Relaxed point defects in MgLiKTe2 (P21/c)

Each is one defect in a periodic cell, named by the atoms that it adds and removes. Nearby atoms may have rearranged, and its site needn't be the most stable one. Unless it was free, the lattice is the bulk crystal's, which may come from another functional.

Na in place of one Mg atom (K12Li12Mg11NaTe24, charge +1), loosely relaxed in r2SCAN:
60
Lattice="-8.3352 0 -8.0921 -0.0239 -9.4022 -8.0974 -8.2874 -9.4022 8.1027" pbc="T T T"
K -8.314 -8.116 -14.214
Mg -11.564 -12.7 -11.676
Te -5.981 -8.14 -11.5
K -8.064 -10.589 -10.461
K -8.279 -5.856 -10.096
Te -10.806 -12.072 -8.971
Te -10.73 -9.202 -8.839
Te -2.316 -8.171 -8.81
Mg -5.135 -8.14 -8.809
Mg -3.143 -10.558 -7.592
Te -5.958 -10.546 -7.604
Te -14.167 -15.121 -7.402
Te -6.051 -5.936 -7.358
Li -3.169 -5.88 -7.339
Li -11.506 -15.659 -7.146
Na -12.365 -12.487 -6.309
K -8.332 -12.752 -6.225
K -8.412 -8.337 -6.052
K -8.239 -3.491 -6.139
Te -2.262 -10.52 -4.957
Li -5.185 -10.458 -4.9
Te -10.622 -15.062 -4.679
Li -13.519 -10.299 -4.732
Mg -5.153 -6.01 -4.682
Li -5.128 -1.116 -4.748
Mg -13.452 -15.226 -4.632
Te -10.669 -10.551 -4.629
Te -2.33 -5.933 -4.608
Te -10.621 -5.762 -4.583
Te -6.025 -12.874 -3.577
Te -5.941 -3.613 -3.453
Li -11.414 -17.6 -3.397
Te -14.259 -12.872 -3.374
Li -3.174 -8.413 -3.415
Mg -3.144 -3.51 -3.427
Li -11.464 -8.263 -3.323
Te -6.01 -8.287 -3.312
Te -14.354 -8.1 -3.277
Mg -11.438 -12.729 -3.166
K -8.306 -15.157 -1.968
K -8.363 -10.584 -2.049
K -8.237 -5.908 -1.972
Li -5.396 -12.642 -0.899
Li -5.127 -3.589 -0.759
Te -2.221 -3.49 -0.767
Mg -13.429 -8.13 -0.65
Li -13.478 -12.966 -0.59
Mg -5.193 -8.512 -0.575
Te -10.606 -8.226 -0.621
Te -10.625 -12.94 -0.542
Mg -11.433 -10.585 0.714
Te -14.257 -10.475 0.655
Te -5.831 -5.999 0.664
Te -6.321 -10.614 0.753
Li -3.203 -5.335 0.953
K -8.341 -12.967 2.107
K -8.326 -8.168 2.118
Te -10.6 -10.564 3.391
Mg -5.133 -5.893 3.398
K -8.228 -10.516 6.031

Na in place of one Mg atom (K12Li12Mg11NaTe24, charge +3), loosely relaxed in r2SCAN:
60
Lattice="-8.3352 0 -8.0921 -0.0239 -9.4022 -8.0974 -8.2874 -9.4022 8.1027" pbc="T T T"
K -8.314 -8.173 -14.236
Mg -11.514 -12.89 -11.581
Te -6.052 -8.18 -11.495
K -8.274 -10.675 -10.302
K -8.275 -5.759 -10.199
Li -13.367 -13.056 -9.106
Te -10.581 -12.95 -9.006
Mg -5.131 -8.15 -8.85
Te -2.331 -8.18 -8.806
Li -11.308 -15.273 -7.606
Te -5.954 -10.551 -7.595
Mg -3.132 -10.555 -7.588
Te -6.016 -5.877 -7.477
Li -3.132 -5.826 -7.482
Te -14.23 -15.119 -7.395
Na -12.198 -12.635 -6.403
Te -12.108 -8.545 -6.39
K -8.275 -12.866 -6.341
K -8.224 -8.269 -6.176
K -8.202 -3.485 -6.216
Li -5.139 -10.653 -4.926
Te -2.256 -10.682 -4.917
Te -10.629 -15.06 -4.771
Te -10.619 -10.463 -4.77
Te -10.637 -6.008 -4.786
Mg -5.128 -5.832 -4.828
Te -2.302 -5.831 -4.75
Mg -13.448 -15.323 -4.711
Li -5.151 -1.099 -4.746
Li -13.575 -10.392 -4.415
Li -3.231 -8.299 -4.145
Te -6.01 -12.953 -3.578
Te -14.249 -12.888 -3.451
Te -5.915 -8.265 -3.529
Te -5.968 -3.565 -3.477
Mg -3.155 -3.459 -3.481
Li -11.448 -17.632 -3.397
Mg -11.496 -12.914 -3.214
Li -11.509 -8.261 -3.157
Te -14.394 -8.139 -3.116
K -8.26 -10.57 -2.092
K -8.302 -5.904 -2.101
K -8.351 -15.202 -1.961
Mg -5.362 -8.228 -0.918
Li -5.089 -3.459 -0.87
Te -2.23 -3.455 -0.826
Te -10.545 -12.844 -0.668
Li -13.459 -12.889 -0.644
Te -10.548 -8.265 -0.603
Mg -13.388 -8.118 -0.511
Te -5.827 -5.996 0.649
Mg -11.437 -10.578 0.714
Te -14.238 -10.498 0.663
Te -5.873 -10.439 0.677
Li -3.23 -5.146 0.913
K -8.289 -12.887 2.025
K -8.348 -8.161 2.17
Te -10.565 -10.547 3.364
Mg -5.177 -6.008 3.48
K -8.26 -10.523 6.074

Na in place of one Mg atom (K12Li12Mg11NaTe24, charge +2, atomic moments summing to 0.6 μB), loosely relaxed in r2SCAN:
60
Lattice="-8.3352 0 -8.0921 -0.0239 -9.4022 -8.0974 -8.2874 -9.4022 8.1027" pbc="T T T"
K -8.315 -8.169 -14.226
Mg -11.501 -12.933 -11.589
Te -6.057 -8.182 -11.484
K -8.293 -10.668 -10.256
K -8.258 -5.735 -10.184
Li -13.348 -12.991 -9.081
Te -10.574 -12.974 -8.997
Mg -5.141 -8.151 -8.83
Te -2.331 -8.208 -8.797
Li -11.304 -15.294 -7.587
Mg -3.153 -10.576 -7.554
Te -5.968 -10.514 -7.551
Te -14.217 -15.135 -7.402
Te -6.023 -5.884 -7.45
Li -3.137 -5.86 -7.44
Te -12.011 -8.559 -6.635
Na -12.117 -12.581 -6.371
K -8.335 -12.789 -6.238
K -8.246 -3.497 -6.235
K -8.265 -8.318 -6.08
Li -5.146 -10.654 -4.86
Te -2.258 -10.666 -4.89
Te -10.648 -5.949 -4.889
Mg -5.147 -5.845 -4.794
Li -5.165 -1.088 -4.772
Mg -13.438 -15.322 -4.706
Te -10.63 -15.144 -4.745
Te -2.308 -5.834 -4.72
Te -10.506 -10.619 -4.538
Li -13.42 -10.371 -4.498
Li -3.235 -8.301 -4.051
Te -5.983 -12.985 -3.553
Te -5.911 -8.237 -3.45
Te -5.986 -3.533 -3.507
Mg -3.18 -3.447 -3.475
Li -11.443 -17.628 -3.399
Te -14.192 -12.89 -3.443
Li -11.463 -8.278 -3.281
Mg -11.4 -12.931 -3.184
Te -14.359 -8.143 -3.213
K -8.359 -5.895 -2.161
K -8.316 -15.225 -1.973
K -8.193 -10.615 -2.009
Mg -5.4 -7.996 -0.801
Te -2.289 -3.475 -0.819
Li -5.198 -3.435 -0.842
Li -13.439 -12.909 -0.638
Te -10.541 -12.912 -0.582
Te -10.558 -8.276 -0.647
Mg -13.383 -8.111 -0.594
Te -14.242 -10.484 0.628
Te -5.821 -10.418 0.634
Te -6.118 -5.73 0.599
Mg -11.436 -10.582 0.684
Li -3.365 -5.365 0.737
K -8.248 -12.879 2.057
K -8.334 -8.164 2.116
Te -10.578 -10.545 3.346
Mg -5.181 -6.011 3.31
K -8.244 -10.538 6.033

Na in place of one Mg atom (K24Li24Mg23NaTe48, charge -1), relaxed in r2SCAN:
120
Lattice="8.3352 -9.4022 8.0921 8.3352 9.4022 8.0921 -16.5987 0 8.108" pbc="T T T"
K -0.01 1.196 2.067
Te -2.288 -1.196 3.34
Li 3.14 -1.135 3.372
Mg 3.177 3.499 3.376
Te 2.337 -3.559 4.69
Li -3.119 1.133 4.726
Te -5.981 1.182 4.747
Te 2.31 1.198 4.753
K -8.275 -1.175 6.028
K 0.043 -1.179 6.031
K -0.003 3.533 6.104
Li -5.16 -3.571 7.412
Li 3.147 -3.564 7.414
Te -2.287 -3.508 7.381
Te 6.007 -3.51 7.389
Mg -5.133 1.217 7.435
Mg 3.171 1.215 7.429
Li 3.158 5.83 7.412
Te 6.02 5.861 7.442
Te -10.623 1.124 7.458
Te -2.315 1.142 7.451
Te 5.977 1.146 7.457
Te -5.957 -1.146 8.725
Te 2.346 -1.143 8.734
Te 2.32 -5.894 8.809
Li 5.19 -5.831 8.789
Mg -11.453 -1.208 8.769
Mg -3.142 -1.217 8.759
Mg 5.169 -1.213 8.754
Te -14.265 -1.136 8.758
Te -5.989 3.506 8.799
Te 2.318 3.502 8.811
Li 5.19 3.549 8.793
Li -3.127 3.572 8.762
Mg 5.179 8.181 8.753
K -8.262 -3.527 10.09
K 0.04 -3.525 10.087
K 8.384 -3.492 10.064
K 8.333 1.168 10.137
K 0.047 5.89 10.073
K 8.376 5.865 10.077
K -8.306 1.188 10.172
K -0.01 1.179 10.167
Te -2.309 -5.882 11.445
Te -2.283 -1.205 11.427
Te 6.017 -1.19 11.432
Li 11.539 -1.136 11.389
Li 3.179 8.264 11.445
Mg -5.122 -5.919 11.476
Mg 3.19 -5.912 11.483
Te 6.005 -5.841 11.51
Te -10.592 -1.194 11.453
Li -5.143 -1.134 11.472
Li 3.152 -1.136 11.463
Mg -5.121 3.48 11.482
Mg 3.188 3.482 11.486
Te 6.003 3.546 11.513
Mg 11.506 3.483 11.46
Te -10.615 3.555 11.528
Te -2.305 3.591 11.458
Li -3.11 -8.264 12.822
Te -5.931 -3.564 12.77
Te 2.358 -3.556 12.78
Te 10.69 -3.564 12.786
Mg -11.446 -3.488 12.818
Mg -3.102 -3.536 12.809
Mg 5.17 -3.481 12.801
Li -11.416 1.143 12.835
Li 5.194 1.129 12.824
Te -5.966 1.199 12.85
Li -3.089 1.172 12.817
Te -5.943 5.843 12.78
Mg -3.137 5.915 12.805
Te 2.379 5.857 12.767
Mg 5.19 5.914 12.796
Te 2.33 1.194 12.851
Te 10.663 1.201 12.851
K -8.235 -1.174 14.147
K 8.387 -1.182 14.101
K -8.285 -5.869 14.215
K 0.02 -5.926 14.169
K -0.012 -1.163 14.163
K -8.279 3.508 14.222
K 8.33 3.509 14.2
K 0.008 3.556 14.185
Te -2.199 -3.649 15.4
Mg -5.102 -8.18 15.534
Li 3.161 -3.564 15.507
Li -5.076 -3.494 15.538
Te 6.044 -3.5 15.473
Te 6.012 1.133 15.538
Mg 3.187 1.21 15.528
Mg 11.521 1.219 15.521
Te -2.264 1.307 15.464
Li -5.133 5.839 15.516
Te -2.263 5.929 15.478
Mg -5.051 1.165 15.559
Te 14.33 1.164 15.596
Te -6.047 -1.117 16.825
Te 2.375 -1.147 16.827
Te 10.697 -1.145 16.818
Li -3.075 3.584 16.85
Te -5.951 -5.889 16.902
Li -3.067 -5.838 16.85
Na -3.03 -1.22 16.874
Mg 5.184 -1.215 16.851
Te -5.948 3.51 16.902
Te 2.343 3.501 16.89
Li 5.207 3.552 16.85
K 0.014 -3.501 18.167
K -0.039 1.161 18.231
K 8.334 1.17 18.238
Te 6.055 -1.194 19.525
Li 3.173 -1.135 19.557
Te -2.282 3.567 19.612
Te -2.186 -1.183 19.724
Mg -3.077 -3.465 20.944
Te 2.361 1.196 20.948
Li -3.055 1.133 20.963
K 0.095 -1.185 22.283
